Relaxed structures from a DFT study of Al substituting for Si at the coincidence interface of B20 CoSi(001) with O-terminated α-quartz SiO2(0001)

They can include metastable forms and reference structures, such as a clean host or a free molecule. Learned potentials proposed many of the starting structures, and made any amorphous part.

A periodic cell (AlCo81O84Si115), relaxed in r2SCAN with the first 53 atoms held:
281
Lattice="8.7644 0 0 -4.3822 17.5288 0 0.4487 0.4788 22.386" pbc="T T T"
Si 4.961 2.106 0.055
Si 5.24 7.024 0.192
Co 1.742 8.999 0.379
Si 0.798 11.449 0.407
Si 0.875 2.585 0.453
Si -3.545 15.672 0.505
Si 0.904 15.664 0.513
Co 1.72 0.313 0.612
Co 6.08 4.742 0.554
Co 1.71 4.808 0.555
Si 0.775 6.864 0.585
Co 6.117 9.206 0.722
Co 1.696 13.531 0.729
Co 6.09 0.322 0.773
Co -2.66 13.545 0.801
Si -0.496 4.602 1.247
Si 8.269 0.207 1.279
Si -0.508 8.976 1.32
Si 3.877 13.313 1.329
Si 3.868 0.141 1.441
Co 3.057 2.437 1.383
Si 3.843 4.599 1.356
Co -1.408 6.84 1.446
Co 3.075 6.915 1.446
Si 3.875 9.056 1.356
Co -1.292 11.284 1.366
Si -0.504 13.457 1.439
Co 7.423 2.461 1.516
Co 2.893 11.208 1.535
Co -1.381 15.606 1.588
Co 3.031 15.618 1.562
Si 5.923 9.866 20.24
Si 1.779 1.91 20.289
Si 1.935 6.838 20.293
Si 1.665 12.05 20.29
Si -2.712 14.77 20.303
Si 1.408 17.558 20.334
Si 5.902 5.007 20.362
O 5.599 11.293 20.96
O 2.257 5.487 21.055
O 2.32 0.68 21.152
O 5.605 1.396 21.216
O 0.958 2.953 21.24
O -2.026 13.551 21.185
O 5.63 6.295 21.336
O 5.339 15.816 21.296
O 1.158 16.252 21.252
O 1.503 8 21.426
O 6.083 8.739 21.401
O 1.635 10.843 21.438
O 1.351 13.187 21.415
O 6.093 3.86 21.544
Si -2.283 12.115 22.076
Co 0.838 1.568 2.684
Co 5.191 1.591 2.735
Si 1.707 3.8 2.691
Si 6.036 3.794 2.655
Co 0.837 5.942 2.712
Co 5.183 5.953 2.687
Si 1.687 8.197 2.696
Si 6.039 8.172 2.73
Co 0.755 10.284 2.696
Co 5.197 10.337 2.792
Si -2.734 12.511 2.777
Si 1.66 12.564 2.793
Co 0.805 14.724 2.84
Co 5.153 14.709 2.781
Si -2.721 16.944 2.781
Si 1.687 16.941 2.812
Si -1.331 5.951 3.529
Si 3.064 5.976 3.544
Si -1.355 10.353 3.546
Si 3.053 1.589 3.558
Si 7.443 1.589 3.566
Co -0.405 3.727 3.597
Co 3.934 3.715 3.605
Co -0.444 8.093 3.623
Co 3.939 8.115 3.639
Si 3.042 10.352 3.586
Si -1.35 14.732 3.643
Si 3.041 14.729 3.632
Co -0.459 12.479 3.673
Co 3.913 12.477 3.686
Co -0.45 16.874 3.699
Co 3.945 16.883 3.67
Co 1.741 0.275 4.933
Co 6.133 0.261 4.942
Si 0.879 2.404 4.947
Si 5.257 2.399 4.94
Co 1.757 4.634 4.877
Co 6.131 4.626 4.859
Si 0.877 6.773 4.936
Si 5.258 6.763 4.923
Co 1.732 9.028 4.889
Co 6.103 9.019 4.9
Co -2.658 13.407 4.944
Si 0.855 11.16 4.965
Si 5.243 11.169 4.991
Co 1.73 13.398 4.97
Si -3.534 15.558 5.008
Si 0.866 15.562 5.03
Si -0.499 4.591 5.736
Si 3.889 4.576 5.74
Si -0.53 8.974 5.747
Si 3.857 0.214 5.838
Si 8.254 0.201 5.811
Co 3.018 2.427 5.834
Co 7.401 2.452 5.792
Co -1.373 6.809 5.784
Co 3.013 6.826 5.803
Si 3.867 8.971 5.771
Co -1.381 11.222 5.848
Si -0.509 13.367 5.81
Si 3.864 13.352 5.822
Co 2.967 11.221 5.855
Co -1.39 15.635 5.861
Co 2.996 15.611 5.874
Co 0.783 1.532 7.088
Co 5.209 1.514 7.068
Si 1.699 3.736 7.134
Co 0.831 5.892 7.08
Co 5.204 5.903 7.058
Si 1.694 8.119 7.144
Si 6.063 8.138 7.101
Co 0.814 10.239 7.069
Co 5.16 10.283 7.111
Co 0.821 14.687 7.138
Co 5.152 14.706 7.145
Si 6.103 3.723 7.166
Si -2.727 12.538 7.198
Si -2.716 16.924 7.22
Si 1.671 16.942 7.284
Si 1.647 12.484 7.356
Si 7.41 1.496 7.931
Co 3.958 3.725 7.913
Si 3.061 5.947 7.93
Co -0.445 8.094 7.939
Si 2.993 10.285 7.934
Si -1.369 14.673 7.871
Co -0.42 3.751 7.954
Si -1.279 5.98 7.976
Co 3.909 8.072 8.042
Si -1.245 10.424 8.029
Co 3.903 12.475 8.013
Co -0.54 12.588 8.033
Si 2.959 14.66 7.951
Si 3.161 1.589 8.073
Co 3.894 16.891 8.095
Co -0.462 16.854 8.176
Co 1.67 0.379 9.228
Co 6.145 4.697 9.181
Co 6.138 9.062 9.164
Co 1.767 4.649 9.261
Si 5.314 6.789 9.328
Co -2.744 13.375 9.338
Si 0.829 6.786 9.44
Co 1.765 8.914 9.388
Co 0.684 11.109 9.449
Si 5.239 11.122 9.445
Co 1.703 15.986 9.402
Si 0.765 2.447 9.486
Co 5.391 0.807 9.602
Co 1.898 13.339 9.595
Si -2.667 15.701 9.721
Co 7.081 2.6 9.765
Co 3.968 15.015 9.829
Si 4.043 4.668 9.922
Co -0.486 14.785 9.887
Si -0.5 9.142 9.988
Co 2.931 11.082 9.973
Co 3.078 2.501 10.103
Co -1.33 7.053 10.141
Si 4.021 9.034 10.143
Co 3.005 6.695 10.217
Si 3.158 17.59 10.182
Al -0.525 4.675 10.313
Si -0.832 12.578 10.384
Si -0.91 17.658 10.504
Si 4.061 12.934 10.573
Si 1.691 14.773 11.265
Si 5.689 2.111 11.386
Si 1.929 5.124 11.423
Si 1.592 10.014 11.41
O 4.046 8.077 11.577
O 3.804 17.69 11.716
O 4.259 2.715 12.001
O 0.284 4.963 11.985
O 7.166 6.743 11.978
O -1.195 12.177 11.959
O 0.179 15.019 11.963
O -1.157 17.198 12.093
O 0.137 9.962 12.221
O 4.282 12.766 12.203
O 2.553 14.725 12.66
O 6.527 1.877 12.79
O 2.616 4.56 12.785
O 2.499 9.74 12.766
Si -0.636 5.993 12.975
Si -0.467 16.076 13.042
Si 7.878 1.001 13.077
Si 3.622 8.625 13.073
Si -0.55 11.181 13.06
Si 3.679 3.478 13.33
Si 3.661 13.747 13.324
O 0.357 1.934 13.554
O 0.459 6.916 13.712
O 4.869 9.305 13.8
O 0.54 12.03 13.895
O 4.814 14.674 13.928
O 0.639 16.824 13.929
O 7.393 5.026 14.035
O 3.024 7.437 13.988
O -1.572 10.455 14.049
O -1.432 15.238 14.017
O 4.841 4.255 14.095
O 2.912 2.387 14.22
O 3.152 17.529 14.298
O 3.001 12.842 14.477
Si 1.426 2.051 14.781
Si 1.649 7.089 14.785
Si 6.039 9.669 14.838
Si -2.664 14.652 14.883
Si 6.161 4.573 14.97
Si 1.783 17.091 15.036
Si 1.629 12.25 15.069
O 1.487 0.625 15.508
O 6.561 8.301 15.533
O -2.396 13.154 15.453
O 1.858 5.731 15.615
O 1.049 3.222 15.829
O 6.569 3.232 15.756
O 1.248 8.297 15.769
O 1.983 10.841 15.757
O 2.09 15.724 15.829
O 5.665 0.744 16.026
O 5.813 5.779 15.985
O 5.516 10.679 15.985
O 1.045 13.303 16.154
O -2.974 15.582 16.151
Si 5.876 12.126 16.614
Si 1.428 4.563 16.651
Si 6.098 7.219 16.654
Si 1.488 9.61 16.664
Si -3.017 17.089 16.709
Si 6.015 2.125 16.802
Si 1.478 14.681 16.898
O 4.715 7.721 17.323
O 4.518 12.633 17.321
O 0.093 10.019 17.363
O 4.695 2.704 17.519
O 0.097 4.986 17.464
O 4.347 17.257 17.499
O 2.686 4.378 17.644
O 0.164 15.337 17.551
O -1.714 17.271 17.64
O -1.692 11.959 17.703
O 7.266 7.072 17.765
O 2.621 9.315 17.765
O 7.186 1.865 17.875
O 2.615 14.358 18.004
Si 3.813 8.468 18.432
Si -0.642 10.969 18.436
Si 3.779 3.577 18.526
Si -0.54 6.011 18.54
Si 3.777 13.375 18.546
Si -0.674 16.369 18.48
Si 8.165 0.794 18.589
O 0.701 1.544 19.136
O 0.342 17.441 19.131
O 4.731 9.521 19.24
O 0.456 11.848 19.24
O 4.742 4.628 19.327
O 0.65 6.79 19.287
O 4.903 14.191 19.342
O 3.203 7.392 19.451
O -1.436 10.004 19.465
O 3.049 12.272 19.503
O -1.504 15.439 19.497
O 3.045 2.631 19.575
O 7.298 5.19 19.589
O 2.913 17.567 19.725

A periodic cell (AlCo81O84Si115), relaxed in r2SCAN with the first 53 atoms held:
281
Lattice="8.7644 0 0 -4.3822 17.5288 0 0.4487 0.4788 22.386" pbc="T T T"
Si 4.961 2.106 0.055
Si 5.24 7.024 0.192
Co 1.742 8.999 0.379
Si 0.798 11.449 0.407
Si 0.875 2.585 0.453
Si -3.545 15.672 0.505
Si 0.904 15.664 0.513
Co 1.72 0.313 0.612
Co 6.08 4.742 0.554
Co 1.71 4.808 0.555
Si 0.775 6.864 0.585
Co 6.117 9.206 0.722
Co 1.696 13.531 0.729
Co 6.09 0.322 0.773
Co -2.66 13.545 0.801
Si -0.496 4.602 1.247
Si 8.269 0.207 1.279
Si -0.508 8.976 1.32
Si 3.877 13.313 1.329
Si 3.868 0.141 1.441
Co 3.057 2.437 1.383
Si 3.843 4.599 1.356
Co -1.408 6.84 1.446
Co 3.075 6.915 1.446
Si 3.875 9.056 1.356
Co -1.292 11.284 1.366
Si -0.504 13.457 1.439
Co 7.423 2.461 1.516
Co 2.893 11.208 1.535
Co -1.381 15.606 1.588
Co 3.031 15.618 1.562
Si 5.923 9.866 20.24
Si 1.779 1.91 20.289
Si 1.935 6.838 20.293
Si 1.665 12.05 20.29
Si -2.712 14.77 20.303
Si 1.408 17.558 20.334
Si 5.902 5.007 20.362
O 5.599 11.293 20.96
O 2.257 5.487 21.055
O 2.32 0.68 21.152
O 5.605 1.396 21.216
O 0.958 2.953 21.24
O -2.026 13.551 21.185
O 5.63 6.295 21.336
O 5.339 15.816 21.296
O 1.158 16.252 21.252
O 1.503 8 21.426
O 6.083 8.739 21.401
O 1.635 10.843 21.438
O 1.351 13.187 21.415
O 6.093 3.86 21.544
Si -2.283 12.115 22.076
Co 0.836 1.569 2.687
Co 5.191 1.592 2.737
Si 1.707 3.8 2.69
Si 6.036 3.795 2.654
Co 0.838 5.944 2.709
Co 5.184 5.955 2.684
Si 1.69 8.201 2.692
Si 6.042 8.175 2.729
Co 0.758 10.287 2.693
Co 5.2 10.341 2.79
Si -2.732 12.515 2.777
Si 1.663 12.568 2.793
Co 0.806 14.727 2.841
Co 5.153 14.712 2.782
Si -2.722 16.947 2.784
Si 1.688 16.945 2.813
Si -1.33 5.953 3.525
Si 3.066 5.978 3.541
Si -1.351 10.359 3.544
Si 3.052 1.593 3.559
Si 7.442 1.595 3.571
Co -0.406 3.728 3.596
Co 3.934 3.717 3.604
Co -0.439 8.099 3.618
Co 3.942 8.119 3.636
Si 3.047 10.357 3.586
Si -1.349 14.739 3.644
Si 3.042 14.736 3.634
Co -0.455 12.485 3.673
Co 3.914 12.482 3.688
Co -0.449 16.88 3.7
Co 3.943 16.89 3.676
Co 1.738 0.283 4.936
Co 6.133 0.27 4.946
Si 5.259 2.406 4.943
Co 1.758 4.635 4.873
Co 6.131 4.629 4.858
Si 0.885 6.78 4.925
Si 5.258 6.768 4.918
Co 1.738 9.035 4.886
Co 6.11 9.027 4.895
Co -2.656 13.415 4.942
Si 0.873 2.407 4.954
Si 0.864 11.168 4.964
Si 5.248 11.175 4.991
Co 1.735 13.404 4.97
Si -3.535 15.568 5.01
Si 0.868 15.57 5.03
Si -0.498 4.598 5.726
Si 3.89 4.581 5.739
Si -0.521 8.985 5.741
Si 3.858 0.225 5.839
Si 8.246 0.218 5.825
Co 3.017 2.435 5.837
Co 7.398 2.463 5.809
Co -1.37 6.823 5.763
Co 3.019 6.823 5.793
Si 3.876 8.975 5.769
Co -1.371 11.234 5.845
Si -0.506 13.381 5.805
Si 3.867 13.359 5.822
Co 2.975 11.223 5.863
Co -1.39 15.648 5.859
Co 2.995 15.624 5.876
Co 0.771 1.545 7.104
Co 5.205 1.527 7.072
Si 1.699 3.744 7.124
Co 0.84 5.902 7.059
Co 5.21 5.907 7.056
Si 1.71 8.127 7.134
Si 6.072 8.149 7.093
Co 0.825 10.243 7.066
Co 5.177 10.292 7.109
Co 0.825 14.696 7.136
Co 5.15 14.719 7.146
Si 6.096 3.733 7.178
Si -2.724 12.548 7.191
Si -2.72 16.937 7.222
Si 1.674 16.962 7.291
Si 1.655 12.483 7.361
Co 3.952 3.746 7.924
Si -1.288 5.999 7.917
Si 3.059 5.954 7.938
Co -0.421 8.086 7.93
Si -1.372 14.69 7.865
Si 2.961 14.674 7.948
Si 7.399 1.541 7.996
Co -0.413 3.779 7.955
Co 3.914 8.063 8.004
Si 3.03 10.267 7.952
Si -1.228 10.437 8.018
Co 3.909 12.486 8.01
Co -0.537 12.614 8.025
Si 3.16 1.604 8.073
Co 3.889 16.911 8.105
Co -0.454 16.867 8.184
Co 6.201 9.075 9.141
Co 1.687 0.383 9.23
Co 6.178 4.739 9.201
Co 1.717 4.655 9.257
Si 5.319 6.827 9.313
Co -2.763 13.385 9.329
Si 0.853 6.809 9.423
Co 1.74 8.942 9.367
Co 0.659 11.133 9.431
Si 5.227 11.12 9.443
Co 1.685 15.98 9.404
Si 0.789 2.452 9.513
Co 5.462 0.846 9.59
Co 1.893 13.365 9.578
Si -2.672 15.706 9.718
Co 3.957 15.027 9.831
Co 7.199 2.674 9.861
Si 4.049 4.676 9.93
Co 2.86 11.15 9.949
Co -0.498 14.766 9.88
Si -0.481 9.135 9.995
Co 3.087 2.523 10.106
Co -1.302 7.005 10.125
Si -0.49 4.739 10.162
Si 3.16 17.523 10.207
Co 2.988 6.662 10.257
Al 4.061 9.009 10.262
Si -0.887 12.567 10.373
Si -0.864 17.672 10.477
Si 4.056 12.936 10.577
Si 1.678 14.764 11.267
Si 5.681 2.115 11.385
Si 1.91 5.083 11.42
Si 1.65 9.989 11.412
O 4.003 7.896 11.669
O 3.805 17.682 11.73
O 0.213 4.944 11.882
O -1.221 12.149 11.948
O 4.245 2.711 12.003
O 7.152 6.81 11.979
O 0.161 14.999 11.957
O -1.128 17.205 12.063
O 0.151 9.954 12.159
O 4.301 12.788 12.205
O 2.53 14.707 12.666
O 6.515 1.87 12.79
O 2.515 4.479 12.801
O 2.491 9.641 12.789
Si -0.686 5.968 12.931
Si -0.563 11.142 13.03
Si -0.486 16.067 13.026
Si 7.862 0.992 13.088
Si 3.601 8.505 13.121
Si 3.635 3.445 13.336
Si 3.641 13.733 13.333
O 0.342 1.918 13.571
O 0.453 6.818 13.695
O 4.844 9.227 13.824
O 0.51 11.988 13.888
O 0.614 16.794 13.936
O 7.333 4.977 13.961
O -1.588 10.383 13.99
O 4.763 14.668 13.978
O -1.482 15.237 13.98
O 4.774 4.256 14.102
O 2.998 7.37 14.093
O 2.904 2.333 14.231
O 3.127 17.514 14.3
O 2.975 12.793 14.454
Si 1.417 2.002 14.793
Si 1.592 7.028 14.816
Si 6.035 9.621 14.822
Si 6.127 4.545 14.94
Si -2.679 14.631 14.882
Si 1.762 17.063 15.037
Si 1.605 12.207 15.057
O -2.395 13.127 15.428
O 1.471 0.562 15.493
O 6.579 8.272 15.536
O 6.538 3.196 15.715
O 1.786 5.68 15.656
O 1.954 10.792 15.735
O 1.16 8.252 15.771
O 2.08 15.693 15.819
O 1.047 3.152 15.866
O 5.644 0.71 16.033
O 5.828 5.75 15.969
O 5.536 10.654 15.962
O 1.038 13.267 16.147
O -2.948 15.536 16.179
Si 6.12 7.184 16.649
Si 5.889 12.099 16.597
Si 1.412 4.497 16.686
Si 1.472 9.562 16.652
Si -3.006 17.05 16.716
Si 6.016 2.098 16.788
Si 1.478 14.645 16.891
O 4.749 7.68 17.345
O 4.537 12.604 17.321
O 0.106 9.99 17.393
O 4.717 2.68 17.538
O 0.094 4.894 17.526
O 4.368 17.22 17.523
O 2.699 4.343 17.644
O 0.174 15.307 17.561
O -1.692 17.259 17.627
O 7.299 7.027 17.744
O 2.642 9.261 17.712
O -1.675 11.94 17.681
O 7.214 1.843 17.832
O 2.627 14.327 17.983
Si 3.83 8.447 18.425
Si -0.634 10.96 18.439
Si 3.794 3.558 18.532
Si 3.79 13.354 18.54
Si -0.662 16.354 18.476
Si 8.177 0.783 18.583
Si -0.527 5.978 18.55
O 0.707 1.546 19.128
O 0.35 17.43 19.126
O 4.735 9.518 19.231
O 0.456 11.852 19.24
O 4.751 4.625 19.321
O 0.662 6.78 19.274
O 4.907 14.181 19.339
O 3.209 7.393 19.461
O -1.433 10.007 19.473
O 3.053 12.261 19.504
O -1.504 15.44 19.497
O 3.058 2.624 19.59
O 7.307 5.191 19.616
O 2.914 17.578 19.725

A periodic cell (AlCo81O84Si115), relaxed in r2SCAN with the first 53 atoms held:
281
Lattice="8.7644 0 0 -4.3822 17.5288 0 0.4487 0.4788 22.386" pbc="T T T"
Si 4.961 2.106 0.055
Si 5.24 7.024 0.192
Co 1.742 8.999 0.379
Si 0.798 11.449 0.407
Si 0.875 2.585 0.453
Si -3.545 15.672 0.505
Si 0.904 15.664 0.513
Co 1.72 0.313 0.612
Co 6.08 4.742 0.554
Co 1.71 4.808 0.555
Si 0.775 6.864 0.585
Co 6.117 9.206 0.722
Co 1.696 13.531 0.729
Co 6.09 0.322 0.773
Co -2.66 13.545 0.801
Si -0.496 4.602 1.247
Si 8.269 0.207 1.279
Si -0.508 8.976 1.32
Si 3.877 13.313 1.329
Si 3.868 0.141 1.441
Co 3.057 2.437 1.383
Si 3.843 4.599 1.356
Co -1.408 6.84 1.446
Co 3.075 6.915 1.446
Si 3.875 9.056 1.356
Co -1.292 11.284 1.366
Si -0.504 13.457 1.439
Co 7.423 2.461 1.516
Co 2.893 11.208 1.535
Co -1.381 15.606 1.588
Co 3.031 15.618 1.562
Si 5.923 9.866 20.24
Si 1.779 1.91 20.289
Si 1.935 6.838 20.293
Si 1.665 12.05 20.29
Si -2.712 14.77 20.303
Si 1.408 17.558 20.334
Si 5.902 5.007 20.362
O 5.599 11.293 20.96
O 2.257 5.487 21.055
O 2.32 0.68 21.152
O 5.605 1.396 21.216
O 0.958 2.953 21.24
O -2.026 13.551 21.185
O 5.63 6.295 21.336
O 5.339 15.816 21.296
O 1.158 16.252 21.252
O 1.503 8 21.426
O 6.083 8.739 21.401
O 1.635 10.843 21.438
O 1.351 13.187 21.415
O 6.093 3.86 21.544
Si -2.283 12.115 22.076
Co 0.836 1.568 2.684
Co 5.191 1.592 2.734
Si 1.707 3.799 2.689
Si 6.036 3.794 2.654
Co 0.837 5.943 2.71
Co 5.183 5.954 2.685
Si 1.688 8.199 2.693
Si 6.039 8.172 2.729
Co 0.754 10.285 2.696
Co 5.196 10.337 2.792
Si -2.736 12.511 2.777
Si 1.658 12.563 2.792
Co 0.803 14.724 2.839
Co 5.152 14.71 2.781
Si -2.722 16.944 2.781
Si 1.687 16.941 2.811
Si -1.332 5.95 3.525
Si 3.064 5.976 3.541
Si -1.357 10.354 3.546
Si 3.053 1.59 3.556
Si 7.442 1.591 3.568
Co -0.406 3.725 3.596
Co 3.935 3.715 3.602
Co -0.444 8.096 3.62
Co 3.938 8.116 3.638
Si 3.042 10.352 3.586
Si -1.353 14.731 3.642
Si 3.039 14.728 3.63
Co -0.462 12.479 3.674
Co 3.911 12.476 3.685
Co -0.45 16.875 3.698
Co 3.943 16.886 3.671
Co 1.74 0.278 4.929
Co 6.133 0.265 4.94
Si 0.874 2.401 4.949
Si 5.26 2.402 4.94
Co 1.758 4.634 4.872
Co 6.131 4.626 4.857
Si 0.881 6.776 4.926
Si 5.254 6.763 4.919
Co 1.731 9.029 4.888
Co 6.1 9.021 4.9
Co -2.66 13.405 4.944
Si 0.853 11.161 4.966
Si 5.241 11.169 4.994
Co 1.727 13.397 4.968
Si -3.537 15.559 5.006
Si 0.862 15.562 5.027
Si -0.498 4.591 5.726
Si 3.891 4.577 5.736
Si -0.532 8.978 5.743
Si 3.858 0.215 5.835
Si 8.248 0.209 5.815
Co 3.016 2.43 5.83
Co 7.4 2.453 5.808
Co -1.376 6.816 5.765
Co 3.016 6.824 5.801
Si 3.867 8.972 5.772
Si 3.86 13.348 5.821
Si -0.515 13.366 5.812
Co -1.383 11.221 5.853
Co 2.965 11.219 5.856
Co -1.393 15.633 5.856
Co 2.99 15.607 5.862
Co 0.778 1.536 7.093
Co 5.207 1.519 7.063
Si 1.699 3.735 7.118
Co 0.839 5.898 7.062
Co 5.208 5.901 7.058
Si 1.698 8.121 7.138
Si 6.061 8.141 7.099
Co 0.812 10.235 7.068
Co 5.162 10.283 7.117
Co 0.812 14.688 7.131
Co 5.148 14.698 7.138
Si 6.101 3.719 7.176
Si -2.73 12.537 7.203
Si -2.711 16.928 7.207
Si 1.682 16.954 7.284
Si 1.641 12.484 7.353
Co 3.954 3.736 7.917
Co -0.408 3.769 7.948
Si 3.057 5.937 7.93
Si -1.289 5.987 7.915
Co -0.445 8.083 7.935
Si 2.993 10.284 7.934
Si -1.379 14.68 7.874
Si 2.943 14.665 7.933
Si 7.41 1.511 8.001
Co 3.906 8.065 8.043
Si -1.242 10.42 8.039
Co 3.897 12.479 8.02
Co -0.544 12.59 8.039
Co 3.909 16.88 8.029
Si 3.166 1.595 8.066
Co -0.449 16.858 8.163
Co 1.689 0.369 9.217
Co 6.184 4.724 9.194
Co 6.146 9.045 9.173
Co 1.714 4.638 9.253
Si 5.315 6.793 9.325
Co -2.75 13.372 9.343
Si 0.841 6.792 9.418
Co 1.769 8.906 9.387
Co 0.684 11.098 9.443
Si 5.24 11.113 9.448
Co 1.665 15.962 9.376
Si 0.766 2.418 9.516
Co 5.492 0.807 9.558
Co 1.877 13.319 9.596
Si -2.717 15.703 9.727
Co 7.167 2.68 9.839
Co 3.933 14.97 9.809
Si 4.055 4.658 9.923
Co -0.499 14.793 9.886
Si -0.494 9.11 9.99
Co 2.929 11.073 9.976
Co 3.086 2.508 10.102
Co -1.305 6.985 10.132
Si 4.021 9.026 10.144
Si -0.486 4.721 10.168
Co 2.997 6.669 10.213
Al 3.4 17.515 10.316
Si -0.82 12.586 10.384
Si -0.844 17.649 10.46
Si 4.059 12.911 10.587
Si 1.725 14.785 11.261
Si 5.739 2.052 11.409
Si 1.928 5.079 11.403
Si 1.594 10.003 11.41
O 4.047 8.066 11.574
O 0.238 4.936 11.885
O 0.202 15.026 11.947
O 3.958 17.677 11.94
O 4.285 2.671 11.989
O 7.157 6.78 11.989
O -1.184 12.177 11.956
O -1.097 17.214 12.056
O 0.133 9.952 12.21
O 4.285 12.748 12.215
O 2.556 14.704 12.671
O 6.548 1.864 12.83
O 2.57 4.481 12.768
O 2.492 9.718 12.768
Si -0.655 5.962 12.937
Si -0.438 16.091 13.027
Si 3.625 8.612 13.072
Si -0.544 11.175 13.055
Si 7.92 1.029 13.197
Si 3.688 3.443 13.311
Si 3.671 13.737 13.335
O 0.343 2.037 13.672
O 0.492 6.828 13.671
O 4.865 9.304 13.797
O 0.553 12.014 13.888
O 4.827 14.664 13.926
O 0.674 16.827 13.918
O 7.391 4.985 13.998
O 3.032 7.419 13.983
O -1.571 10.45 14.039
O -1.421 15.261 13.998
O 4.829 4.275 14.055
O 2.947 2.369 14.242
O 3.011 12.835 14.492
O 3.154 17.617 14.46
Si 1.466 2.066 14.838
Si 1.65 7.069 14.766
Si 6.039 9.668 14.832
Si 6.153 4.556 14.94
Si -2.644 14.659 14.872
Si 1.633 12.242 15.07
Si 1.76 17.109 15.082
O -2.374 13.161 15.447
O 1.519 0.619 15.521
O 6.559 8.3 15.529
O 1.872 5.739 15.635
O 6.53 3.205 15.73
O 1.219 8.299 15.716
O 1.983 10.833 15.76
O 2.067 15.725 15.848
O 1.133 3.211 15.922
O 5.836 5.77 15.958
O 5.52 10.687 15.972
O 5.57 0.729 16.074
O -2.961 15.58 16.146
O 1.039 13.293 16.152
Si 6.103 7.207 16.642
Si 1.483 9.588 16.645
Si 5.891 12.13 16.605
Si 1.451 4.589 16.691
Si -3.01 17.083 16.715
Si 5.982 2.119 16.804
Si 1.469 14.667 16.906
O 4.719 7.694 17.321
O 4.535 12.634 17.322
O 0.098 9.996 17.366
O 4.683 2.734 17.528
O 0.097 4.995 17.47
O 4.353 17.252 17.505
O 0.156 15.314 17.57
O 2.693 4.451 17.706
O 2.624 9.273 17.732
O -1.677 11.95 17.691
O -1.716 17.261 17.657
O 7.266 7.072 17.76
O 7.176 1.857 17.855
O 2.614 14.342 18.002
Si 3.82 8.453 18.424
Si -0.635 10.958 18.431
Si 3.774 3.597 18.544
Si -0.543 6.018 18.543
Si 3.783 13.368 18.545
Si -0.672 16.361 18.488
Si 8.162 0.797 18.582
O 0.694 1.552 19.136
O 0.344 17.438 19.131
O 4.735 9.513 19.231
O 0.462 11.841 19.235
O 4.739 4.639 19.341
O 0.647 6.798 19.29
O 4.903 14.191 19.342
O 3.206 7.391 19.457
O -1.434 10.006 19.466
O 3.054 12.267 19.506
O -1.496 15.438 19.514
O 3.045 2.633 19.58
O 7.298 5.193 19.591
O 2.912 17.574 19.723
